Relaxed crystal structures

MgNiGa2Cr2O8 (C2), relaxed in r2SCAN+U:
{"group": "C2", "cell": {"a": 8.282, "b": 8.279, "c": 8.257, "beta": 90.23}, "sites": [["Mg", "4c", 0.123, 0, 0.374], ["Ni", "4c", 0.1237, 0.7542, 0.1248], ["Ga", "2a", 0, 0.1273, 0], ["Ga", "2b", 0, 0.6257, 0.5], ["Ga", "4c", 0.2494, 0.3782, 0.2512], ["Cr", "4c", 0.1254, 0.5038, 0.8755], ["Cr", "4c", 0.126, 0.2516, 0.6254], ["O", "4c", 0.1164, 0.2505, 0.3838], ["O", "4c", 0.1163, 0.5039, 0.1165], ["O", "4c", 0.1224, 0.0128, 0.6233], ["O", "4c", 0.1234, 0.7429, 0.8754], ["O", "4c", 0.1257, 0.2613, 0.8667], ["O", "4c", 0.1273, 0.4936, 0.6342], ["O", "4c", 0.1348, 0.7544, 0.3751], ["O", "4c", 0.1359, 0.001, 0.1262]]}
